Relaxed structures from a DFT study of interstitial H in amorphous In-Ga-Zn oxide (In:Ga:Zn = 1:1:4)

They can include metastable forms and reference structures, such as a clean host or a free molecule. Learned potentials proposed many of the starting structures, and made any amorphous part.

A periodic cell (Ga12HIn12O84Zn48, charge +1), relaxed in r2SCAN:
157
Lattice="12.4607 0 0 0 12.4607 0 0 0 12.4607" pbc="T T T"
Zn 2.345 0.478 0.043
O 7.582 7.71 0.045
O 2.5 9.967 0.047
Zn 5.929 11.908 0.042
Zn 9.463 10.448 0.084
Zn 11.556 8.327 0.216
Zn 1.329 5.611 0.267
O 7.921 11.659 0.327
In 2.508 7.999 0.401
O 11.453 1.549 0.514
Zn 6.956 2.654 0.478
Zn 7.579 5.751 0.51
O 3.233 4.894 0.645
O 4.167 0.025 0.651
Ga 4.524 6.088 1.118
O 0.637 7.426 1.124
In 0.177 3.064 1.206
O 5.47 9.815 1.158
O 5.267 2.883 1.372
Zn 3.752 10.733 1.376
Ga 11.833 12.446 1.361
O 8.573 2.016 1.483
O 10.598 4.05 1.516
O 10.125 9.205 1.536
O 1.184 12.037 1.472
Ga 10.518 5.91 1.683
Zn 8.402 8.295 1.803
O 6.11 5.663 1.859
O 8.77 6.333 2.022
Zn 8.187 0.223 2.064
Zn 4.669 1.154 2.143
O 3.575 7.343 2.161
O 1.017 4.686 2.252
Zn 2.794 3.886 2.362
Zn 5.227 8.51 2.612
O 3.09 2.019 2.837
O 6.222 0.25 3.013
O 11.306 12.051 3.042
In 9.466 3.124 3.089
Zn 5.642 3.851 3.092
Zn 0.535 7.738 3.081
O 3.121 10.506 3.143
Ga 1.353 11.053 3.093
O 7.159 8.839 3.158
O 0.211 9.638 3.249
O 0.205 2.345 3.346
O 11.321 6.523 3.311
Zn 6.784 10.769 3.35
Zn 7.356 6.063 3.36
In 10.571 10.124 3.454
O 8.671 11.36 3.47
O 7.607 4.049 3.61
O 3.952 4.774 3.592
Ga 1.812 1.695 4.068
In 0.023 4.761 4.126
Ga 3.505 6.514 4.076
Zn 11.531 1.003 4.332
O 1.667 6.766 4.328
O 5.06 7.476 4.268
O 9.578 1.555 4.518
O 1.41 12.379 4.471
H 7.642 3.866 4.583
O 10.588 4.078 4.617
Zn 5.749 1.16 4.693
Zn 3.931 10.993 4.796
O 8.054 6.805 4.943
Zn 10.083 7.028 4.893
O 5.566 3.033 5.026
O 5.835 10.384 5.057
Zn 8.636 12.446 5.119
O 10.499 8.943 5.212
In 6.61 8.381 5.317
Zn 3.788 3.77 5.484
O 2.212 2.647 5.585
O 4.338 0.273 5.741
O 3.496 5.715 6.015
O 2.621 10.467 6.144
O 11.895 1.385 6.212
O 0.52 4.882 6.212
In 10.126 2.762 6.29
O 8.255 3.717 6.279
Zn 1.645 6.464 6.3
Ga 1.383 11.836 6.275
O 7.055 0.777 6.394
Zn 8.251 5.619 6.481
Zn 5.846 11.664 6.546
O 12.287 10.999 6.593
Zn 12.077 9.118 6.715
O 9.315 11.523 6.678
O 10.084 6.279 6.787
Zn 9.339 9.605 6.78
In 6.506 3 7.046
O 4.833 8.057 7.074
O 7.664 8.715 7.099
In 0.831 2.753 7.184
Ga 4.728 6.233 7.251
Zn 3.737 1.189 7.386
O 1.222 8.008 7.449
Zn 11.039 12.285 7.427
O 4.4 3.115 7.53
O 6.465 5.62 7.465
O 1.836 0.609 7.629
Zn 11.629 5.352 7.567
In 3.172 9.2 7.58
O 11.375 3.485 7.945
Zn 8.283 0.216 7.953
O 9.739 1.462 8.027
O 5.102 10.629 8.036
O 10.674 8.932 8.119
Zn 6.2 9.038 8.259
Zn 10.011 7.19 8.544
O 1.854 3.444 8.94
O 3.919 5.774 8.869
Ga 3.599 3.954 9.009
O 4.891 0.829 9.062
O 7.054 3.045 9.125
Zn 6.958 6.583 9.058
Zn 0.881 0.136 9.284
O 11.778 6.369 9.3
O 11.549 11.686 9.331
Ga 10.607 2.414 9.398
Ga 5.67 11.677 9.443
O 7.484 11.837 9.451
In 0.894 7.741 9.643
O 2.874 8.9 9.604
O 8.694 6.298 9.748
O 5.902 7.962 9.848
Zn 10.88 9.939 9.791
O 12.282 1.711 9.98
Ga 5.754 2.143 10.078
Zn 8.256 4.222 10.15
Zn 3.868 7.098 10.263
O 10.127 3.835 10.525
O 4.427 3.333 10.559
Zn 1.095 3.009 10.695
Zn 3.222 10.488 10.721
O 1.865 11.912 10.824
O 9.62 1.366 10.881
Zn 11.3 5.33 10.909
Zn 11.222 0.299 11.019
O 12.367 9.052 10.98
O 9.48 9.362 10.969
O 5.193 10.724 10.97
Zn 8.128 0.256 11.062
O 2.012 6.779 11.146
Zn 9.104 7.524 11.272
O 6.446 1.27 11.561
In 5.991 8.832 11.799
Zn 0.693 10.63 11.844
O 0.216 4.328 11.862
O 7.794 4.147 12.038
O 4.52 7.319 12.132
O 2.003 2.356 12.392
Zn 9.772 2.76 12.363
Zn 3.834 3.158 12.392
O 10.607 6.594 12.363
O 11.335 11.334 12.406

A periodic cell (Ga12HIn12O84Zn48, charge +1), relaxed in HSE06:
157
Lattice="12.4607 0 0 0 12.4607 0 0 0 12.4607" pbc="T T T"
Zn 2.347 0.478 0.041
O 7.575 7.734 0.038
O 2.503 9.952 0.041
Zn 5.926 11.898 0.034
Zn 9.477 10.456 0.089
Zn 11.56 8.315 0.206
Zn 1.324 5.61 0.271
O 7.926 11.665 0.329
In 2.515 7.994 0.394
O 11.473 1.554 0.54
Zn 6.952 2.674 0.462
Zn 7.549 5.777 0.51
O 4.167 0.022 0.651
O 3.225 4.897 0.661
Ga 4.514 6.088 1.129
O 0.652 7.426 1.119
O 5.459 9.807 1.137
In 0.189 3.067 1.214
O 5.266 2.895 1.373
Zn 3.745 10.731 1.372
Ga 11.852 12.443 1.363
O 8.573 2.035 1.476
O 10.601 4.046 1.538
O 10.125 9.213 1.546
O 1.195 12.034 1.478
Ga 10.513 5.902 1.688
Zn 8.401 8.301 1.799
O 6.099 5.686 1.873
O 8.77 6.339 2.009
Zn 8.169 0.236 2.059
Zn 4.666 1.164 2.127
O 3.578 7.355 2.151
O 1.008 4.675 2.278
Zn 2.795 3.897 2.384
Zn 5.227 8.514 2.607
O 3.106 2.034 2.866
O 6.223 0.264 3.012
O 11.313 12.05 3.038
In 9.457 3.12 3.091
Zn 5.638 3.854 3.097
Zn 0.541 7.736 3.078
O 3.12 10.512 3.142
Ga 1.355 11.052 3.098
O 7.154 8.846 3.153
O 0.211 9.642 3.245
O 0.22 2.337 3.346
O 11.32 6.509 3.313
Zn 7.379 6.052 3.356
In 10.582 10.132 3.445
Zn 6.799 10.782 3.366
O 8.68 11.371 3.468
O 7.609 4.046 3.617
O 3.96 4.796 3.596
Ga 1.819 1.693 4.077
In 12.453 4.742 4.122
Ga 3.515 6.53 4.085
Zn 11.531 1.014 4.325
O 1.696 6.813 4.334
O 5.048 7.51 4.28
O 9.58 1.56 4.515
O 1.422 12.378 4.475
H 7.638 3.862 4.586
O 10.58 4.053 4.615
Zn 5.737 1.154 4.702
Zn 3.924 10.973 4.805
O 8.051 6.808 4.94
Zn 10.078 7.046 4.902
O 5.569 3.031 5.028
O 5.835 10.385 5.051
Zn 8.647 12.449 5.12
O 10.491 8.959 5.195
In 6.618 8.388 5.292
Zn 3.792 3.771 5.488
O 2.206 2.653 5.591
O 4.333 0.265 5.746
O 3.506 5.712 6.021
O 11.891 1.395 6.212
O 0.507 4.889 6.184
O 2.623 10.465 6.168
In 10.121 2.757 6.293
O 8.25 3.707 6.282
Zn 1.649 6.458 6.282
Ga 1.391 11.834 6.275
O 7.049 0.774 6.397
Zn 8.242 5.613 6.475
Zn 5.835 11.655 6.545
O 12.299 11.001 6.589
Zn 12.074 9.127 6.721
O 9.321 11.532 6.683
O 10.08 6.272 6.786
Zn 9.331 9.611 6.775
In 6.511 2.975 7.039
O 4.797 8.052 7.092
O 7.638 8.743 7.067
In 0.827 2.751 7.176
Ga 4.727 6.232 7.261
Zn 3.737 1.179 7.395
Zn 11.047 12.285 7.42
O 4.414 3.105 7.532
O 6.469 5.649 7.472
O 1.216 7.994 7.461
O 1.832 0.607 7.624
Zn 11.627 5.344 7.559
In 3.144 9.178 7.582
O 11.381 3.479 7.939
Zn 8.29 0.224 7.951
O 9.741 1.475 8.029
O 5.106 10.635 8.043
O 10.664 8.931 8.11
Zn 6.174 9.03 8.241
Zn 10.027 7.18 8.54
O 1.856 3.431 8.929
O 3.922 5.758 8.872
Ga 3.6 3.942 8.999
O 4.891 0.82 9.069
O 7.045 3.034 9.111
Zn 6.962 6.588 9.075
Zn 0.892 0.138 9.286
O 11.786 6.359 9.302
O 11.565 11.679 9.322
Ga 10.614 2.411 9.399
Ga 5.678 11.675 9.442
O 7.485 11.85 9.45
In 0.896 7.725 9.648
O 2.862 8.895 9.597
O 8.701 6.308 9.75
Zn 10.894 9.929 9.782
O 5.903 7.969 9.85
O 12.282 1.709 9.983
Ga 5.749 2.139 10.071
Zn 8.25 4.208 10.159
Zn 3.865 7.09 10.259
O 4.415 3.319 10.549
O 10.118 3.814 10.537
Zn 1.092 3.008 10.697
Zn 3.228 10.478 10.719
O 1.872 11.907 10.824
O 9.633 1.345 10.884
Zn 11.287 5.318 10.914
Zn 11.229 0.28 11.001
O 12.382 9.04 10.971
O 9.514 9.361 10.986
O 5.2 10.718 10.962
Zn 8.117 0.267 11.065
O 2.013 6.782 11.149
Zn 9.099 7.533 11.275
O 6.44 1.276 11.556
In 5.971 8.821 11.797
Zn 0.702 10.622 11.83
O 0.213 4.324 11.872
O 7.705 4.192 12.008
O 4.518 7.303 12.13
O 2.004 2.36 12.401
Zn 9.813 2.706 12.377
Zn 3.832 3.174 12.386
O 10.608 6.588 12.372
O 11.355 11.341 12.405

A periodic cell (Ga12HIn12O84Zn48, charge -1), relaxed in r2SCAN:
157
Lattice="12.4607 0 0 0 12.4607 0 0 0 12.4607" pbc="T T T"
O 1.952 2.314 0.027
Zn 3.753 3.128 0.046
Zn 9.415 10.37 0.05
Zn 5.864 12.1 0.048
O 10.734 6.449 0.082
O 7.654 7.825 0.062
Zn 2.321 0.439 0.162
Zn 11.519 8.205 0.239
O 2.531 9.913 0.179
Zn 1.274 5.633 0.343
O 7.85 11.608 0.302
Ga 4.885 5.777 0.37
Zn 6.92 2.77 0.549
Zn 7.728 5.868 0.517
O 11.418 1.53 0.604
O 3.241 4.966 0.693
In 2.587 7.935 0.665
O 4.136 0.048 0.801
O 0.653 7.421 1.235
In 0.164 3.03 1.284
O 5.569 9.864 1.437
Ga 11.747 12.401 1.4
O 8.477 1.912 1.504
O 5.25 2.958 1.491
O 10.179 9.21 1.53
Zn 3.807 10.691 1.499
O 1.098 11.984 1.51
O 10.577 3.947 1.678
O 6.068 6.099 1.73
Ga 10.539 5.818 1.81
Zn 8.508 8.259 1.8
Zn 8.06 0.123 2.082
O 8.815 6.332 2.12
Zn 4.662 1.197 2.293
O 1.001 4.649 2.33
Zn 2.843 3.984 2.406
O 3.553 7.512 2.438
Zn 5.428 8.003 2.467
O 3.016 2.046 2.858
O 6.191 0.235 3.098
In 9.299 2.982 3.117
O 11.287 12 3.103
Zn 0.592 7.687 3.189
O 7.22 8.63 3.201
O 3.062 10.637 3.218
Zn 6.646 10.574 3.196
Ga 1.29 11.062 3.164
Zn 5.694 3.824 3.34
Zn 7.233 6.13 3.349
O 0.209 9.601 3.345
O 8.594 11.2 3.422
O 0.157 2.396 3.521
O 11.354 6.432 3.451
In 10.563 10.058 3.471
O 7.595 4.141 3.577
O 3.966 4.683 3.75
Ga 3.558 6.489 4.066
Ga 1.81 1.722 4.152
In 12.375 4.621 4.188
Zn 11.543 0.93 4.404
O 1.73 6.762 4.435
O 5.333 7.015 4.355
O 1.346 12.409 4.547
O 9.568 1.431 4.573
O 10.377 4.02 4.722
Zn 3.93 10.988 4.837
Zn 5.877 1.128 4.859
O 8.178 6.669 5.01
Zn 10.142 7.031 5.006
O 5.795 10.23 5.009
Zn 8.637 12.231 5.088
O 5.597 2.989 5.234
Zn 8.546 4.791 5.271
In 6.622 8.275 5.315
O 10.554 8.926 5.264
Zn 3.78 3.781 5.612
O 2.243 2.592 5.702
O 4.382 0.222 5.823
O 0.447 4.818 6.237
O 3.452 5.678 6.183
O 2.649 10.472 6.228
O 7.159 0.442 6.285
O 11.92 1.305 6.286
In 10.121 2.527 6.407
Zn 1.626 6.39 6.356
Ga 1.416 11.85 6.356
Zn 5.862 11.479 6.537
O 12.356 10.96 6.692
O 9.394 11.398 6.715
O 8.428 3.647 6.757
Zn 12.177 9.082 6.78
Zn 9.411 9.496 6.848
O 10.09 6.325 6.903
O 7.737 8.499 7.103
In 6.453 3.405 7.203
O 6.404 5.531 7.214
O 4.881 8.032 7.163
In 0.837 2.714 7.274
Zn 3.8 1.186 7.433
Ga 4.737 6.214 7.356
Zn 8.111 6.43 7.438
O 1.275 7.97 7.533
Zn 11.063 12.176 7.538
Zn 11.542 5.253 7.614
In 3.221 9.182 7.641
O 1.865 0.608 7.729
O 4.344 3.138 7.666
Zn 8.27 0.109 7.921
O 11.372 3.39 7.993
O 5.185 10.525 8.085
O 9.776 1.296 8.155
O 10.779 8.909 8.186
Zn 6.295 8.882 8.356
Zn 10.254 7.178 8.78
O 1.778 3.527 9.015
O 3.963 5.799 9.018
O 4.933 0.788 9.082
Ga 3.535 3.99 9.121
O 6.944 3.188 9.273
Zn 0.913 0.125 9.392
O 11.896 6.267 9.391
O 11.603 11.665 9.424
Ga 10.575 2.397 9.477
O 8.613 6.329 9.45
Ga 5.687 11.622 9.472
O 7.492 11.857 9.502
In 0.94 7.714 9.742
O 2.918 8.895 9.669
Zn 10.931 9.933 9.864
O 12.275 1.701 10.057
Ga 5.691 2.15 10.115
O 6.363 8.289 10.105
Zn 8.203 4.443 10.166
Zn 3.827 7.139 10.37
O 10.083 3.883 10.49
O 4.231 3.16 10.632
Zn 8.264 7.877 10.605
Zn 1.075 3.004 10.772
Zn 3.196 10.452 10.848
O 9.426 9.381 10.883
O 1.837 11.87 10.948
O 9.624 1.396 10.973
Zn 11.266 5.314 11.036
Zn 8.12 0.293 11.102
Zn 11.217 0.302 11.089
O 12.366 9.02 11.057
O 5.125 10.854 11.074
O 2.023 6.791 11.274
O 6.445 1.359 11.62
H 5.631 5.137 11.615
O 0.209 4.289 11.955
In 6.006 9.034 11.998
Zn 0.697 10.561 12.01
O 7.989 4.164 12.169
O 4.483 7.54 12.17
Zn 9.685 2.853 12.397
O 11.28 11.305 12.431

A periodic cell (Ga12HIn12O84Zn48, charge -1), relaxed in HSE06:
157
Lattice="12.4607 0 0 0 12.4607 0 0 0 12.4607" pbc="T T T"
O 1.954 2.314 0.036
Zn 3.752 3.148 0.036
Zn 5.863 12.098 0.034
O 10.77 6.435 0.09
O 7.638 7.825 0.059
Zn 9.43 10.394 0.058
Zn 2.327 0.438 0.165
Zn 11.513 8.206 0.226
O 2.536 9.917 0.174
O 7.861 11.625 0.305
Zn 1.259 5.635 0.365
Ga 4.855 5.796 0.424
Zn 6.913 2.78 0.546
Zn 7.712 5.87 0.51
O 11.433 1.53 0.618
In 2.578 7.946 0.628
O 3.22 4.963 0.71
O 4.14 0.041 0.807
O 0.667 7.429 1.235
In 0.168 3.03 1.28
O 5.574 9.852 1.421
Ga 11.767 12.404 1.407
O 8.473 1.929 1.51
O 5.246 2.968 1.497
O 10.178 9.219 1.538
Zn 3.814 10.686 1.504
O 1.11 11.989 1.527
O 10.583 3.941 1.704
O 6.079 6.109 1.744
Ga 10.553 5.81 1.81
Zn 8.512 8.256 1.78
Zn 8.049 0.137 2.086
O 8.834 6.333 2.093
Zn 4.658 1.205 2.283
Zn 2.836 3.987 2.43
O 0.983 4.632 2.357
O 3.582 7.471 2.35
Zn 5.446 8.018 2.461
O 3.022 2.057 2.888
O 6.189 0.248 3.102
In 9.282 2.985 3.122
O 11.279 12.001 3.097
Zn 0.592 7.691 3.188
O 7.242 8.633 3.201
O 3.061 10.613 3.221
Zn 6.662 10.579 3.208
Ga 1.297 11.055 3.168
Zn 7.278 6.132 3.326
O 0.2 9.612 3.342
Zn 5.682 3.83 3.351
O 8.6 11.209 3.425
O 0.155 2.381 3.521
O 11.363 6.412 3.456
In 10.565 10.066 3.463
O 7.59 4.144 3.575
O 3.962 4.718 3.755
Ga 3.565 6.53 4.014
Ga 1.803 1.714 4.16
In 12.321 4.569 4.177
Zn 11.528 0.931 4.4
O 5.299 7.084 4.356
O 1.801 6.892 4.452
O 9.561 1.439 4.571
O 1.359 12.399 4.551
O 10.351 4.005 4.726
Zn 3.925 10.959 4.845
Zn 5.87 1.123 4.88
O 8.175 6.659 5.002
Zn 10.138 7.034 5.009
O 5.799 10.218 5.005
Zn 8.636 12.236 5.094
O 5.588 2.99 5.236
O 10.539 8.932 5.243
Zn 8.52 4.779 5.28
In 6.644 8.276 5.289
Zn 3.768 3.782 5.609
O 2.222 2.599 5.701
O 4.376 0.206 5.825
O 0.43 4.838 6.189
O 3.442 5.637 6.234
O 7.154 0.423 6.288
O 11.91 1.309 6.283
Zn 1.64 6.386 6.324
O 2.655 10.467 6.255
In 10.111 2.52 6.41
Ga 1.424 11.844 6.357
Zn 5.851 11.465 6.532
O 8.406 3.614 6.745
O 12.368 10.961 6.701
O 9.397 11.401 6.72
Zn 12.179 9.089 6.794
Zn 9.411 9.497 6.836
O 10.078 6.318 6.903
O 7.725 8.501 7.077
In 6.439 3.417 7.205
O 6.402 5.533 7.207
O 4.848 8.017 7.204
In 0.832 2.703 7.267
Zn 3.804 1.162 7.447
Ga 4.73 6.202 7.369
Zn 8.099 6.448 7.456
O 1.267 7.96 7.545
Zn 11.065 12.175 7.535
Zn 11.545 5.248 7.591
In 3.196 9.155 7.643
O 1.859 0.605 7.725
O 4.356 3.11 7.676
Zn 8.275 0.115 7.919
O 11.38 3.386 7.974
O 5.189 10.528 8.091
O 9.778 1.308 8.157
O 10.77 8.912 8.182
Zn 6.279 8.881 8.337
Zn 10.266 7.169 8.767
O 1.78 3.509 9.001
O 3.985 5.766 9.036
O 4.937 0.771 9.095
Ga 3.534 3.969 9.109
O 6.931 3.19 9.267
Zn 0.912 0.127 9.393
O 11.903 6.265 9.381
O 11.603 11.672 9.427
Ga 10.582 2.399 9.473
O 8.617 6.345 9.453
Ga 5.702 11.611 9.475
O 7.498 11.871 9.507
In 0.932 7.709 9.738
O 2.904 8.888 9.665
Zn 10.947 9.932 9.861
O 12.275 1.706 10.054
Ga 5.686 2.146 10.107
O 6.419 8.357 10.101
Zn 8.203 4.443 10.161
Zn 3.789 7.108 10.365
O 10.084 3.884 10.471
O 4.225 3.148 10.625
Zn 8.278 7.9 10.613
Zn 1.078 3.001 10.773
Zn 3.201 10.45 10.841
O 9.485 9.357 10.924
O 1.845 11.874 10.944
O 9.632 1.403 10.977
Zn 11.274 5.303 11.028
O 12.388 9.016 11.049
Zn 8.115 0.317 11.105
Zn 11.222 0.313 11.094
O 5.128 10.85 11.073
O 2.002 6.792 11.272
O 6.437 1.367 11.618
H 5.607 5.106 11.687
O 0.214 4.284 11.962
In 5.991 9.019 11.989
Zn 0.704 10.569 11.992
O 4.478 7.529 12.139
O 7.992 4.167 12.163
Zn 9.678 2.85 12.401
O 11.303 11.317 12.435

A periodic cell (Ga12HIn12O84Zn48, charge +1), relaxed in r2SCAN:
157
Lattice="12.4607 0 0 0 12.4607 0 0 0 12.4607" pbc="T T T"
O 7.658 7.83 0.006
Zn 9.453 10.429 0.043
Zn 5.923 11.94 0.022
Zn 2.37 0.458 0.074
O 2.51 9.977 0.08
Zn 1.327 5.593 0.246
Zn 11.522 8.323 0.187
O 7.906 11.622 0.294
In 2.443 8.007 0.405
Zn 6.962 2.764 0.517
Zn 7.53 5.879 0.546
O 11.504 1.564 0.554
O 3.255 4.877 0.588
O 4.179 12.447 0.691
Ga 4.475 6.116 1.071
O 0.576 7.428 1.131
O 5.509 9.75 1.191
In 0.196 3.079 1.257
Ga 11.843 12.434 1.343
O 8.594 1.969 1.379
O 5.233 2.911 1.383
Zn 3.816 10.661 1.424
O 10.152 9.248 1.523
O 1.189 12.061 1.487
O 10.613 4.03 1.651
Ga 10.524 5.893 1.686
Zn 8.425 8.346 1.808
O 6.082 6.275 1.854
Zn 8.166 0.199 2.005
O 8.811 6.415 2.011
Zn 4.676 1.159 2.145
O 3.464 7.304 2.149
O 1.089 4.709 2.21
Zn 2.872 3.882 2.321
Zn 5.42 8.279 2.51
O 3.099 2.026 2.866
O 6.239 0.269 3.015
O 11.315 12.11 3.039
In 9.286 3.117 3.084
O 7.508 4.067 3.088
Zn 0.519 7.763 3.08
Ga 1.36 11.09 3.106
Zn 5.651 3.766 3.203
O 7.239 8.88 3.213
O 3.116 10.573 3.168
Zn 7.43 5.943 3.348
O 11.323 6.488 3.349
O 0.217 9.668 3.263
Zn 6.776 10.775 3.342
In 10.575 10.184 3.428
O 8.68 11.403 3.447
O 0.234 2.491 3.471
O 4.001 4.788 3.581
Ga 3.489 6.536 4.02
Ga 1.845 1.733 4.121
In 0.151 4.809 4.106
Zn 11.564 1.049 4.33
O 1.621 6.702 4.32
O 4.964 7.589 4.287
O 9.6 1.614 4.525
O 1.377 12.427 4.484
Zn 5.771 1.153 4.713
O 10.607 4.097 4.701
Zn 10.035 7.17 4.838
Zn 3.974 10.954 4.807
O 8.044 6.783 4.925
Zn 8.635 0.008 5.092
O 5.591 3.027 5.085
O 5.874 10.41 5.081
H 10.233 4.86 5.175
O 10.494 9.013 5.185
In 6.592 8.382 5.292
Zn 3.814 3.792 5.521
O 2.265 2.638 5.655
O 4.353 0.27 5.751
O 3.492 5.722 6.004
O 2.638 10.459 6.146
O 11.889 1.393 6.23
O 0.522 4.848 6.222
Zn 1.653 6.445 6.314
Ga 1.411 11.831 6.271
O 7.095 0.783 6.384
In 10.101 2.63 6.412
O 8.38 3.744 6.494
Zn 8.211 5.635 6.476
O 12.307 10.991 6.547
Zn 5.862 11.678 6.567
O 10.131 6.234 6.665
Zn 12.102 9.118 6.694
O 9.331 11.534 6.652
Zn 9.329 9.621 6.76
In 6.545 3.051 7.054
O 4.846 8.049 7.09
O 7.682 8.681 7.072
In 0.832 2.743 7.215
Ga 4.714 6.231 7.254
Zn 3.753 1.217 7.372
O 1.228 7.995 7.444
Zn 11.066 12.233 7.432
O 4.42 3.134 7.548
O 6.444 5.59 7.471
O 1.85 0.607 7.624
Zn 11.636 5.318 7.581
In 3.194 9.201 7.59
Zn 8.276 0.173 7.953
O 11.361 3.461 8.011
O 5.119 10.607 8.035
O 9.78 1.361 8.113
O 10.679 8.895 8.065
Zn 6.231 9.015 8.252
Zn 10.007 7.152 8.464
O 3.886 5.779 8.865
O 1.844 3.434 8.967
Ga 3.59 3.953 9.015
O 4.891 0.82 9.064
O 7.077 3.009 9.137
Zn 6.949 6.537 9.086
Zn 0.945 0.128 9.289
O 11.756 6.337 9.294
O 11.641 11.61 9.286
Ga 5.656 11.665 9.443
Ga 10.61 2.379 9.468
O 7.473 11.813 9.456
In 0.893 7.705 9.629
O 2.871 8.888 9.607
O 8.723 6.276 9.695
Zn 10.944 9.877 9.748
O 5.925 7.947 9.845
O 12.295 1.668 10.005
Ga 5.757 2.137 10.08
Zn 8.22 4.214 10.21
Zn 3.851 7.099 10.26
O 4.418 3.315 10.545
O 10.076 3.764 10.643
Zn 1.102 2.97 10.732
Zn 3.227 10.464 10.744
O 1.89 11.906 10.84
Zn 11.254 0.178 10.942
O 9.671 1.257 10.89
Zn 11.277 5.289 10.914
O 9.574 9.329 10.949
O 12.41 9.032 10.972
O 5.189 10.724 10.977
Zn 8.102 0.264 11.058
O 1.98 6.756 11.15
Zn 9.123 7.499 11.225
O 6.456 1.303 11.585
In 5.99 8.836 11.795
Zn 0.716 10.614 11.846
O 0.194 4.295 11.877
O 7.479 4.336 11.979
O 4.458 7.378 12.103
O 2.02 2.34 12.42
Zn 9.872 2.595 12.393
Zn 3.857 3.129 12.374
O 10.61 6.558 12.351
O 11.357 11.319 12.397

A periodic cell (Ga12HIn12O84Zn48, charge +1), relaxed in HSE06:
157
Lattice="12.4607 0 0 0 12.4607 0 0 0 12.4607" pbc="T T T"
Zn 5.92 11.922 0.015
Zn 2.37 0.457 0.073
O 2.508 9.964 0.072
Zn 9.466 10.44 0.055
Zn 11.521 8.314 0.17
Zn 1.322 5.593 0.253
O 7.911 11.632 0.3
In 2.45 8.003 0.39
Zn 6.952 2.769 0.502
Zn 7.518 5.888 0.54
O 11.509 1.57 0.585
O 3.249 4.88 0.601
O 4.18 12.441 0.69
Ga 4.466 6.119 1.076
O 0.591 7.432 1.118
O 5.492 9.737 1.162
In 0.192 3.087 1.263
Ga 11.859 12.434 1.348
O 8.586 1.992 1.385
O 5.233 2.916 1.385
Zn 3.807 10.658 1.42
O 10.147 9.256 1.536
O 1.196 12.058 1.494
O 10.618 4.037 1.683
Ga 10.52 5.894 1.693
O 6.074 6.274 1.846
Zn 8.421 8.349 1.796
Zn 8.149 0.217 2.008
O 8.808 6.419 1.997
Zn 4.671 1.162 2.133
O 3.465 7.314 2.138
O 1.082 4.697 2.228
Zn 2.874 3.888 2.338
Zn 5.419 8.282 2.501
O 3.113 2.036 2.892
O 6.237 0.28 3.019
O 11.322 12.106 3.039
In 9.279 3.131 3.088
O 7.516 4.079 3.143
Zn 0.527 7.764 3.07
Ga 1.36 11.09 3.111
Zn 5.658 3.762 3.208
O 7.232 8.886 3.202
O 3.112 10.575 3.167
Zn 7.433 5.959 3.336
O 11.324 6.487 3.347
O 0.218 9.671 3.265
In 10.584 10.189 3.424
Zn 6.797 10.787 3.368
O 0.244 2.487 3.47
O 8.69 11.418 3.452
O 4.014 4.803 3.577
Ga 3.498 6.543 4.016
Ga 1.847 1.733 4.127
In 0.136 4.811 4.103
Zn 11.561 1.063 4.321
O 1.638 6.713 4.313
O 4.965 7.599 4.287
O 9.605 1.635 4.522
O 1.388 12.426 4.489
Zn 5.76 1.145 4.727
O 10.608 4.107 4.715
Zn 10.032 7.176 4.845
Zn 3.964 10.937 4.813
O 8.043 6.79 4.922
Zn 8.648 0.024 5.096
O 5.59 3.02 5.094
O 5.868 10.405 5.075
H 10.258 4.865 5.208
O 10.486 9.022 5.171
In 6.597 8.386 5.269
Zn 3.816 3.79 5.523
O 2.257 2.644 5.658
O 4.349 0.258 5.759
O 3.502 5.718 6.005
O 11.886 1.401 6.229
O 0.52 4.856 6.203
O 2.638 10.457 6.168
Zn 1.663 6.441 6.296
Ga 1.417 11.832 6.272
O 7.09 0.775 6.387
In 10.104 2.634 6.414
O 8.379 3.729 6.513
Zn 8.202 5.618 6.453
O 12.321 10.992 6.556
Zn 5.853 11.664 6.564
O 10.129 6.22 6.663
Zn 12.096 9.126 6.703
O 9.338 11.544 6.655
Zn 9.321 9.627 6.752
O 7.657 8.709 7.041
In 6.548 3.035 7.051
O 4.812 8.043 7.101
In 0.834 2.741 7.207
Ga 4.713 6.228 7.258
Zn 3.753 1.205 7.383
Zn 11.071 12.235 7.427
O 6.445 5.609 7.469
O 1.225 7.982 7.452
O 1.845 0.605 7.624
O 4.431 3.121 7.553
Zn 11.643 5.309 7.576
In 3.173 9.185 7.592
Zn 8.285 0.183 7.952
O 11.376 3.452 8.003
O 5.121 10.61 8.042
O 9.783 1.377 8.113
O 10.665 8.895 8.059
Zn 6.208 9.007 8.235
Zn 10.019 7.139 8.455
O 3.891 5.762 8.864
O 1.847 3.42 8.958
Ga 3.591 3.941 9.008
O 4.891 0.808 9.071
O 7.062 3.006 9.131
Zn 6.95 6.537 9.088
Zn 0.946 0.129 9.292
O 11.764 6.332 9.292
O 11.642 11.61 9.285
Ga 5.667 11.66 9.441
Ga 10.62 2.376 9.466
O 7.476 11.825 9.453
In 0.895 7.694 9.63
O 2.862 8.885 9.599
O 8.723 6.287 9.695
Zn 10.951 9.869 9.741
O 5.927 7.949 9.841
O 12.295 1.666 10.013
Ga 5.749 2.131 10.073
Zn 8.219 4.197 10.215
Zn 3.845 7.092 10.251
O 4.409 3.302 10.539
O 10.075 3.753 10.636
Zn 1.101 2.97 10.736
Zn 3.232 10.457 10.743
O 1.895 11.901 10.838
Zn 11.251 0.172 10.934
O 9.675 1.25 10.892
Zn 11.269 5.283 10.919
O 12.422 9.025 10.956
O 9.609 9.326 10.976
O 5.196 10.715 10.968
Zn 8.094 0.272 11.061
O 1.978 6.76 11.148
Zn 9.115 7.508 11.223
O 6.447 1.302 11.578
In 5.971 8.819 11.788
Zn 0.721 10.609 11.832
O 0.192 4.294 11.886
O 7.461 4.346 11.97
O 4.453 7.363 12.095
O 2.019 2.342 12.428
Zn 9.879 2.566 12.398
Zn 3.852 3.144 12.37
O 10.609 6.554 12.36
O 11.375 11.329 12.399
O 7.645 7.837 12.454
